Relaxed crystal structures

NiZr24W7N48 (Cm), relaxed in r2SCAN:
{"group": "Cm", "cell": {"a": 10.614, "b": 17.163, "c": 10.909, "beta": 90.03}, "sites": [["Ni", "2a", 0, 0, 0], ["Zr", "2a", 0.0433, 0, 0.3956], ["Zr", "2a", 0.2927, 0, 0.2084], ["Zr", "2a", 0.5436, 0, 0.3971], ["Zr", "2a", 0.7932, 0, 0.203], ["Zr", "4b", 0.0146, 0.0976, 0.7069], ["Zr", "4b", 0.0146, 0.4019, 0.7076], ["Zr", "4b", 0.0156, 0.3471, 0.2062], ["Zr", "4b", 0.0178, 0.149, 0.1988], ["Zr", "4b", 0.0411, 0.2502, 0.8965], ["Zr", "4b", 0.2605, 0.0974, 0.8966], ["Zr", "4b", 0.266, 0.1527, 0.3985], ["Zr", "4b", 0.2671, 0.3477, 0.3967], ["Zr", "4b", 0.2698, 0.4042, 0.8996], ["Zr", "4b", 0.2913, 0.2504, 0.7064], ["W", "2a", 0.251, 0, 0.6012], ["W", "2a", 0.4986, 0, 0.0032], ["W", "2a", 0.7511, 0, 0.6019], ["W", "4b", 0.0021, 0.2498, 0.5023], ["W", "4b", 0.2519, 0.2502, 0.1007], ["N", "2a", 0.1655, 0, 0.014], ["N", "2a", 0.1794, 0, 0.759], ["N", "2a", 0.4283, 0, 0.5897], ["N", "2a", 0.4306, 0, 0.845], ["N", "2a", 0.6762, 0, 0.0147], ["N", "2a", 0.6831, 0, 0.7603], ["N", "2a", 0.9275, 0, 0.8482], ["N", "2a", 0.9286, 0, 0.5919], ["N", "4b", 0.1524, 0.1697, 0.7819], ["N", "4b", 0.1528, 0.3309, 0.7843], ["N", "4b", 0.1543, 0.0805, 0.2838], ["N", "4b", 0.1535, 0.4189, 0.2822], ["N", "4b", 0.1653, 0.0815, 0.5316], ["N", "4b", 0.1647, 0.1687, 0.0312], ["N", "4b", 0.1665, 0.3326, 0.0342], ["N", "4b", 0.1666, 0.4184, 0.5313], ["N", "4b", 0.1797, 0.2504, 0.5141], ["N", "4b", 0.1842, 0.2494, 0.2587], ["N", "4b", 0.4014, 0.1687, 0.8218], ["N", "4b", 0.4032, 0.33, 0.819], ["N", "4b", 0.404, 0.0809, 0.3213], ["N", "4b", 0.404, 0.4194, 0.3157], ["N", "4b", 0.4115, 0.0815, 0.0723], ["N", "4b", 0.4142, 0.4215, 0.0615], ["N", "4b", 0.4159, 0.1688, 0.5721], ["N", "4b", 0.4161, 0.3324, 0.5698], ["N", "4b", 0.4295, 0.2516, 0.0881], ["N", "4b", 0.434, 0.2497, 0.3441]]}

FeZr24W7N48 (Cm), relaxed in r2SCAN:
{"group": "Cm", "cell": {"a": 10.613, "b": 17.163, "c": 10.913, "beta": 90.12}, "sites": [["Fe", "2a", 0, 0, 0], ["Zr", "2a", 0.0475, 0, 0.6038], ["Zr", "2a", 0.2986, 0, 0.7892], ["Zr", "2a", 0.5488, 0, 0.6023], ["Zr", "2a", 0.7981, 0, 0.7972], ["Zr", "4b", 0.0193, 0.0973, 0.2926], ["Zr", "4b", 0.0191, 0.402, 0.2922], ["Zr", "4b", 0.0202, 0.3472, 0.7932], ["Zr", "4b", 0.0228, 0.1495, 0.8002], ["Zr", "4b", 0.0457, 0.2502, 0.1026], ["Zr", "4b", 0.2652, 0.0977, 0.103], ["Zr", "4b", 0.2703, 0.1528, 0.6009], ["Zr", "4b", 0.2717, 0.3478, 0.6031], ["Zr", "4b", 0.2728, 0.4041, 0.1003], ["Zr", "4b", 0.2961, 0.2506, 0.2929], ["W", "2a", 0.2556, 0, 0.3987], ["W", "2a", 0.5023, 0, 0.996], ["W", "2a", 0.7557, 0, 0.398], ["W", "4b", 0.0066, 0.2498, 0.4971], ["W", "4b", 0.2567, 0.2503, 0.899], ["N", "2a", 0.1612, 0, 0.9889], ["N", "2a", 0.1844, 0, 0.241], ["N", "2a", 0.4331, 0, 0.4094], ["N", "2a", 0.4336, 0, 0.1537], ["N", "2a", 0.6798, 0, 0.9847], ["N", "2a", 0.687, 0, 0.2396], ["N", "2a", 0.933, 0, 0.4085], ["N", "2a", 0.9346, 0, 0.1501], ["N", "4b", 0.157, 0.1697, 0.2176], ["N", "4b", 0.1573, 0.3312, 0.2152], ["N", "4b", 0.1585, 0.419, 0.7176], ["N", "4b", 0.1594, 0.0807, 0.7155], ["N", "4b", 0.1699, 0.0816, 0.4677], ["N", "4b", 0.1695, 0.1687, 0.9681], ["N", "4b", 0.1709, 0.3325, 0.9657], ["N", "4b", 0.1711, 0.4184, 0.4683], ["N", "4b", 0.1841, 0.2504, 0.4854], ["N", "4b", 0.1889, 0.2496, 0.7411], ["N", "4b", 0.4058, 0.1688, 0.1775], ["N", "4b", 0.4076, 0.3303, 0.1795], ["N", "4b", 0.409, 0.0807, 0.6773], ["N", "4b", 0.4087, 0.4195, 0.6839], ["N", "4b", 0.4151, 0.0813, 0.9263], ["N", "4b", 0.4204, 0.1689, 0.4269], ["N", "4b", 0.4206, 0.3323, 0.429], ["N", "4b", 0.4217, 0.4221, 0.9364], ["N", "4b", 0.4342, 0.2514, 0.911], ["N", "4b", 0.4387, 0.2497, 0.6551]]}

Zr24W7ReN48 (Cm), relaxed in r2SCAN:
{"group": "Cm", "cell": {"a": 10.645, "b": 17.181, "c": 10.924, "beta": 90.11}, "sites": [["Zr", "2a", 0, 0, 0], ["Zr", "2a", 0.2473, 0, 0.1901], ["Zr", "2a", 0.4953, 0, 0.0021], ["Zr", "2a", 0.7476, 0, 0.1887], ["Zr", "4b", 0.0243, 0.1528, 0.1897], ["Zr", "4b", 0.0247, 0.3473, 0.1911], ["Zr", "4b", 0.0258, 0.4026, 0.6882], ["Zr", "4b", 0.0278, 0.0977, 0.6877], ["Zr", "4b", 0.2482, 0.2501, 0.6892], ["Zr", "4b", 0.2722, 0.3462, 0.0003], ["Zr", "4b", 0.2749, 0.1525, 0.9985], ["Zr", "4b", 0.2747, 0.4027, 0.4987], ["Zr", "4b", 0.276, 0.0971, 0.4982], ["Zr", "4b", 0.4977, 0.2501, 0.4992], ["W", "2a", 0.0387, 0, 0.3932], ["W", "2a", 0.2893, 0, 0.7955], ["W", "2a", 0.5387, 0, 0.3939], ["W", "4b", 0.0379, 0.2499, 0.8929], ["W", "4b", 0.288, 0.2501, 0.2955], ["Re", "2a", 0.7911, 0, 0.7947], ["N", "2a", 0.1072, 0, 0.5519], ["N", "2a", 0.1116, 0, 0.8083], ["N", "2a", 0.3568, 0, 0.6368], ["N", "2a", 0.3617, 0, 0.3807], ["N", "2a", 0.6066, 0, 0.5532], ["N", "2a", 0.6199, 0, 0.8092], ["N", "2a", 0.8561, 0, 0.6374], ["N", "2a", 0.8619, 0, 0.3812], ["N", "4b", 0.1063, 0.2502, 0.0516], ["N", "4b", 0.111, 0.2499, 0.3076], ["N", "4b", 0.1242, 0.0815, 0.324], ["N", "4b", 0.1239, 0.1682, 0.8243], ["N", "4b", 0.1237, 0.3315, 0.8242], ["N", "4b", 0.1244, 0.4185, 0.3251], ["N", "4b", 0.1365, 0.0808, 0.0752], ["N", "4b", 0.1358, 0.4193, 0.0764], ["N", "4b", 0.1372, 0.3301, 0.5745], ["N", "4b", 0.1378, 0.169, 0.5746], ["N", "4b", 0.3556, 0.25, 0.1368], ["N", "4b", 0.3609, 0.2504, 0.8809], ["N", "4b", 0.3703, 0.4186, 0.8628], ["N", "4b", 0.3739, 0.3317, 0.3642], ["N", "4b", 0.3745, 0.1687, 0.3646], ["N", "4b", 0.376, 0.0812, 0.8649], ["N", "4b", 0.386, 0.0809, 0.1143], ["N", "4b", 0.3875, 0.3314, 0.6141], ["N", "4b", 0.3866, 0.4191, 0.1114], ["N", "4b", 0.3877, 0.1694, 0.6138]]}

CuZr24W7N48 (Cm), relaxed in r2SCAN:
{"group": "Cm", "cell": {"a": 10.645, "b": 17.165, "c": 10.875, "beta": 90.2}, "sites": [["Cu", "2a", 0, 0, 0], ["Zr", "2a", 0.0297, 0, 0.393], ["Zr", "2a", 0.2774, 0, 0.2023], ["Zr", "2a", 0.5285, 0, 0.3942], ["Zr", "2a", 0.7791, 0, 0.1988], ["Zr", "4b", 0.0004, 0.0969, 0.7069], ["Zr", "4b", 0.0009, 0.4024, 0.7045], ["Zr", "4b", 0.0019, 0.148, 0.1944], ["Zr", "4b", 0.0023, 0.3464, 0.2036], ["Zr", "4b", 0.027, 0.2502, 0.8942], ["Zr", "4b", 0.2488, 0.0956, 0.8979], ["Zr", "4b", 0.2521, 0.1527, 0.3964], ["Zr", "4b", 0.2531, 0.3475, 0.3959], ["Zr", "4b", 0.2561, 0.4053, 0.8996], ["Zr", "4b", 0.2759, 0.25, 0.7048], ["W", "2a", 0.2362, 0, 0.5996], ["W", "2a", 0.4854, 0, 0.9998], ["W", "2a", 0.7365, 0, 0.6009], ["W", "4b", 0.2374, 0.2498, 0.0992], ["W", "4b", 0.4879, 0.2505, 0.5005], ["N", "2a", 0.1642, 0, 0.7578], ["N", "2a", 0.1739, 0, 0.0112], ["N", "2a", 0.4129, 0, 0.5855], ["N", "2a", 0.4184, 0, 0.8405], ["N", "2a", 0.6604, 0, 0.0132], ["N", "2a", 0.6656, 0, 0.7581], ["N", "2a", 0.9059, 0, 0.8452], ["N", "2a", 0.9139, 0, 0.5907], ["N", "4b", 0.1381, 0.1696, 0.7811], ["N", "4b", 0.1387, 0.3309, 0.7821], ["N", "4b", 0.1388, 0.4185, 0.2814], ["N", "4b", 0.1396, 0.0802, 0.2806], ["N", "4b", 0.1505, 0.1679, 0.0306], ["N", "4b", 0.1508, 0.0813, 0.5293], ["N", "4b", 0.1508, 0.3316, 0.0325], ["N", "4b", 0.152, 0.4185, 0.5301], ["N", "4b", 0.1654, 0.2502, 0.5128], ["N", "4b", 0.171, 0.2495, 0.2576], ["N", "4b", 0.3879, 0.1687, 0.8181], ["N", "4b", 0.3893, 0.0812, 0.3172], ["N", "4b", 0.3887, 0.3304, 0.8184], ["N", "4b", 0.3896, 0.4193, 0.3139], ["N", "4b", 0.3929, 0.4238, 0.0619], ["N", "4b", 0.4013, 0.1687, 0.5686], ["N", "4b", 0.4017, 0.0826, 0.0687], ["N", "4b", 0.4019, 0.3325, 0.5684], ["N", "4b", 0.4147, 0.2528, 0.0851], ["N", "4b", 0.42, 0.2501, 0.342]]}
